Relaxed surfaces of C5H4 (P1)

Miller indices refer to the conventional cell with roughly a = 12.5 Å, b = 7.0 Å, c = 4.3 Å, alpha = 90.2°, beta = 95.8°, gamma = 79.0°. A slab's termination, or an adsorbate's site, needn't be the most stable one. Unless it was free, the lattice is the bulk crystal's, which may come from another functional.

A (010) slab (50 C and 40 H atoms), relaxed in r2SCAN+rVV10 with the first 41 atoms held:
90
Lattice="4.2786 0 0 1.2712 12.4222 0 0 0 26.1592" pbc="T T F"
H 3.407 11.925 10.271
C 4.88 8.006 10.439
H 4.308 0.741 10.528
H 2.142 1.974 10.71
C 4.053 9.262 10.67
C 4.899 10.507 10.89
H 4.34 3.234 11.01
C 4.067 11.757 11.131
H 1.302 7.838 11.261
C 3.63 0.583 11.376
H 3.401 9.117 11.539
C 2.787 1.831 11.584
H 1.291 10.344 11.743
C 3.617 3.085 11.815
H 2.983 3.976 11.851
H 3.4 11.591 11.986
H 4.278 0.426 12.247
H 2.107 1.676 12.431
H 4.177 3.019 12.753
H 2.441 5.358 13.431
H 4.334 5.364 13.407
C 1.932 6.293 13.619
C 4.842 6.295 13.61
C 2.668 7.467 13.86
C 4.108 7.468 13.857
C 1.961 8.668 14.102
C 4.814 8.668 14.103
C 2.678 9.879 14.342
C 4.099 9.879 14.342
C 1.965 11.08 14.575
C 4.81 11.08 14.576
C 2.678 12.281 14.809
C 4.099 12.281 14.81
C 0.69 1.069 15.053
C 3.543 1.07 15.054
C 1.397 2.268 15.307
C 2.837 2.269 15.306
C 0.663 3.437 15.567
C 3.572 3.438 15.564
H 1.17 4.367 15.779
H 3.063 4.37 15.773
H 2.475 6.727 6.454
H 4.368 6.73 6.451
C 1.967 7.658 6.661
C 4.876 7.66 6.657
C 2.701 8.826 6.924
C 4.143 8.828 6.922
C 1.995 10.023 7.185
C 4.848 10.023 7.184
C 2.711 11.231 7.438
C 4.133 11.232 7.437
C 0.729 0.008 7.679
C 3.572 0.008 7.678
C 1.44 1.207 7.916
C 2.862 1.208 7.915
C 0.724 2.418 8.156
C 3.577 2.419 8.156
C 1.43 3.618 8.402
C 2.872 3.619 8.398
C 0.697 4.79 8.648
C 3.606 4.792 8.643
H 3.098 5.725 8.846
H 1.204 5.721 8.854
H 1.186 8.087 9.517
H 3.381 9.424 9.819
H 1.276 10.664 10.025
H 4.244 7.12 10.367
H 1.204 6.778 16.493
H 3.366 8.108 16.726
H 1.254 9.343 16.97
H 4.199 5.811 17.236
H 3.382 10.608 17.177
C 4.842 6.682 17.375
H 1.265 11.857 17.474
H 2.106 0.67 17.63
C 4.019 7.944 17.591
C 4.862 9.189 17.825
H 4.268 1.954 17.985
C 4.027 10.441 18.049
H 1.21 6.48 18.233
C 4.853 11.693 18.31
H 3.35 7.801 18.446
C 2.732 0.517 18.516
H 1.236 9.027 18.69
C 3.55 1.771 18.788
H 2.911 2.654 18.87
H 3.347 10.275 18.893
H 1.207 11.533 19.191
H 2.035 0.345 19.343
H 4.116 1.678 19.718

A (110) slab (50 C and 40 H atoms), relaxed in r2SCAN+rVV10 with the first 34 atoms held:
90
Lattice="4.2786 0 0 1.2463 13.0514 0 0 0 27.0488" pbc="T T F"
C 2.811 1.113 10.859
H 3.407 11.494 10.974
H 4.202 2.739 11.224
C 4.901 12.995 11.343
H 1.276 10.293 11.432
H 2.132 1.428 11.66
C 4.067 11.806 11.793
H 3.381 9.132 11.913
H 4.303 0.27 12.165
C 4.899 10.617 12.249
H 1.186 7.837 12.363
H 3.4 12.117 12.607
C 4.053 9.444 12.721
H 1.195 5.482 13.081
H 3.088 5.482 13.074
H 1.291 10.929 13.06
C 4.88 8.256 13.188
C 0.687 4.581 13.392
C 3.597 4.58 13.388
H 3.401 9.78 13.535
H 4.244 7.465 13.594
C 1.422 3.451 13.79
C 2.862 3.451 13.788
H 1.302 8.548 13.975
C 0.715 2.299 14.207
C 3.568 2.3 14.207
C 1.431 1.143 14.64
C 2.852 1.143 14.64
C 0.719 0 15.075
C 3.564 0 15.076
C 2.678 11.908 15.512
C 4.099 11.908 15.512
C 1.961 10.753 15.949
C 4.814 10.753 15.949
H 1.236 2.97 6.457
H 3.128 2.968 6.456
C 0.727 2.076 6.787
C 3.637 2.075 6.785
C 1.462 0.956 7.209
C 2.903 0.955 7.207
C 2.002 12.862 7.641
C 4.855 12.861 7.639
C 2.718 11.706 8.077
C 4.139 11.706 8.077
C 2.006 10.562 8.509
C 4.849 10.562 8.508
C 2.717 9.417 8.937
C 4.139 9.417 8.937
C 2.001 8.258 9.363
C 4.854 8.258 9.362
H 4.363 2.002 9.629
C 2.707 7.107 9.78
C 4.148 7.105 9.776
H 2.167 0.772 10.042
H 3.006 3.075 9.956
C 0.602 5.976 10.175
C 1.972 5.98 10.185
C 3.641 2.3 10.393
H 2.481 5.086 10.517
H 4.374 5.076 10.493
H 1.301 12.681 10.539
H 4.328 4.505 16.259
C 2.667 9.61 16.389
C 4.109 9.61 16.387
H 2.931 5.547 16.505
H 2.139 3.232 16.589
C 1.933 8.495 16.823
C 4.842 8.493 16.817
C 3.563 4.793 16.983
H 4.3 2.131 17.176
H 2.443 7.61 17.174
H 4.333 7.602 17.154
C 2.743 3.591 17.428
H 2.13 0.917 17.542
H 4.073 5.257 17.833
C 3.589 2.439 17.952
H 1.257 12.809 18.07
H 2.028 3.896 18.199
C 2.759 1.237 18.381
H 3.368 11.608 18.411
H 4.198 2.783 18.796
C 3.589 0.055 18.861
H 1.25 10.404 18.97
H 2.064 1.539 19.174
C 3.99 11.906 19.262
H 4.212 0.365 19.709
C 4.812 10.715 19.734
H 4.175 9.856 19.961
H 3.29 12.205 20.049
H 1.1 10.959 20.636

A (120) slab (75 C and 60 H atoms), relaxed in r2SCAN+rVV10 with the first 45 atoms held:
135
Lattice="4.2786 0 0 -1.7611 24.4937 0 0 0 22.4578" pbc="T T F"
H 1.333 15.961 10.008
H -0.865 14.667 10.075
H 1.301 13.433 10.248
H -0.872 12.173 10.349
H 1.276 10.893 10.468
H 3.381 9.646 10.62
H -0.024 16.91 10.606
H 1.186 8.277 10.708
C 0.687 4.865 10.826
C 3.597 4.865 10.822
H 1.195 5.816 10.768
H 3.088 5.818 10.761
C 0.61 16.045 10.822
C 1.422 3.669 10.906
C 2.862 3.67 10.905
C 0.715 2.448 11
C 3.568 2.449 11
C -0.221 14.776 10.954
C 1.431 1.218 11.107
C 2.852 1.218 11.107
C 0.623 13.52 11.106
C 0.719 0 11.22
C 3.564 0 11.22
C -0.212 12.253 11.222
C 0.62 10.986 11.343
C -0.33 23.275 11.334
C 1.091 23.275 11.335
C -1.046 22.045 11.445
C 1.807 22.045 11.446
C -0.226 9.73 11.483
C 1.101 20.825 11.548
C 0.602 8.46 11.614
C -1.075 19.63 11.65
C 1.834 19.63 11.641
C -0.339 20.825 11.551
H 1.17 16.245 11.741
H -0.567 18.68 11.733
H 1.327 18.679 11.708
H -0.035 7.589 11.794
H -0.9 14.866 11.81
H 1.271 13.614 11.986
H -0.878 12.335 12.09
H 1.291 11.07 12.207
H 3.401 9.835 12.357
H 1.302 8.53 12.45
H 0.041 3.386 6.421
H 2.165 2.067 6.548
H 0.047 0.825 6.706
H 0.391 24.066 6.84
H 2.521 22.771 6.934
H 3.002 4.317 7.127
H 0.092 17.711 7.132
H 2.479 17.71 7.14
C 0.602 16.763 7.23
C 1.97 16.763 7.233
H 2.394 20.15 7.173
H 0.338 21.546 7.155
C 3.644 3.447 7.278
C 2.817 2.178 7.421
C -0.133 15.573 7.357
C 2.704 15.573 7.359
C 0.573 14.356 7.485
C 1.998 14.356 7.486
C 3.659 0.919 7.571
C -0.143 13.128 7.612
C 2.714 13.128 7.612
C 0.567 11.911 7.731
C 2.003 11.911 7.731
C 1.06 24.15 7.705
C -0.143 10.695 7.844
C 2.714 10.694 7.843
C 1.887 22.878 7.823
C 0.572 9.464 7.948
C 1.997 9.464 7.948
C -0.134 8.244 8.04
C 2.703 8.244 8.045
C 1.037 21.627 7.994
C 0.599 7.05 8.125
C 1.969 7.051 8.136
C 1.856 20.35 8.104
H -0.023 3.621 8.168
H 0.091 6.099 8.189
H 2.478 6.102 8.217
H 2.147 2.271 8.284
H 1.223 19.487 8.325
H 0.036 1.018 8.444
H 0.405 24.24 8.58
H 2.575 22.966 8.672
H 2.598 20.423 8.903
H 0.414 21.741 8.888
H 2.162 2.74 13.544
H 0.076 4.052 13.548
H 0.044 1.518 13.785
H 2.151 0.247 13.851
H 2.541 23.472 14.013
H 2.967 4.992 14.086
H 0.373 22.221 14.122
C 3.598 4.134 14.332
C 0.552 17.419 14.344
C 1.922 17.419 14.345
H 0.043 18.372 14.284
H 2.43 18.369 14.288
H 2.489 20.879 14.274
C 2.776 2.858 14.442
C -0.182 16.225 14.419
C 2.655 16.224 14.419
C 0.524 15.004 14.505
C 1.949 15.003 14.504
C 3.624 1.607 14.626
C -0.192 13.773 14.604
C 2.666 13.773 14.603
C 2.796 0.336 14.734
C 0.519 12.556 14.714
C 1.955 12.555 14.713
C -0.191 11.339 14.833
C 2.666 11.339 14.832
C 1.869 23.565 14.875
C 0.524 10.111 14.961
C 1.95 10.111 14.959
C 1.024 22.306 14.999
C -0.181 8.895 15.093
C 2.656 8.895 15.094
C 1.848 21.035 15.147
C 0.552 7.705 15.227
C 1.921 7.705 15.231
H 2.07 2.943 15.275
H -0.159 4.346 15.27
H 0.043 6.758 15.326
H 2.431 6.76 15.345
H 1.205 20.159 15.256
H -0.03 1.714 15.521
H 2.116 0.419 15.59
H 2.52 23.653 15.753
H 0.354 22.409 15.859
H 2.493 21.08 16.027

A (100) slab (25 C and 20 H atoms), relaxed in r2SCAN+rVV10 with the first 15 atoms held:
45
Lattice="4.2786 0 0 -0.0249 7.0259 0 0 0 24.691" pbc="T T F"
C 1.431 0 11.122
C 2.852 0.001 11.122
H 0.029 2.655 11.073
C 3.63 3.518 11.067
H 0 4.403 11.055
C 0.719 0 12.346
C 3.564 0 12.345
H 2.136 2.639 12.338
C 2.796 3.515 12.339
H 2.129 4.387 12.339
C 1.431 0 13.569
C 2.852 0.001 13.569
H 0.005 2.638 13.623
C 3.628 3.518 13.612
H 0.02 4.386 13.609
H 1.197 0.01 6.515
H 3.087 0.01 6.516
C 0.687 0.006 7.467
C 3.597 0.006 7.467
H 2.998 3.468 7.633
H 0.019 2.64 8.498
C 3.627 3.502 8.527
H 4.248 4.399 8.467
C 1.421 0.003 8.663
C 2.863 0.003 8.663
H 2.137 2.619 9.809
C 2.79 3.5 9.798
H 2.117 4.365 9.799
C 0.715 0.001 9.887
C 3.568 0.001 9.887
C 0.715 0.002 14.804
C 3.568 0.002 14.804
H 2.118 2.657 14.874
C 2.784 3.527 14.879
H 2.125 4.402 14.868
C 1.421 0.003 16.028
C 2.863 0.004 16.027
H 4.25 2.639 16.209
C 3.617 3.528 16.152
H -0.004 4.4 16.19
H 2.985 3.547 17.044
C 0.687 0.004 17.224
C 3.597 0.004 17.224
H 1.196 0.005 18.176
H 3.087 0.004 18.175
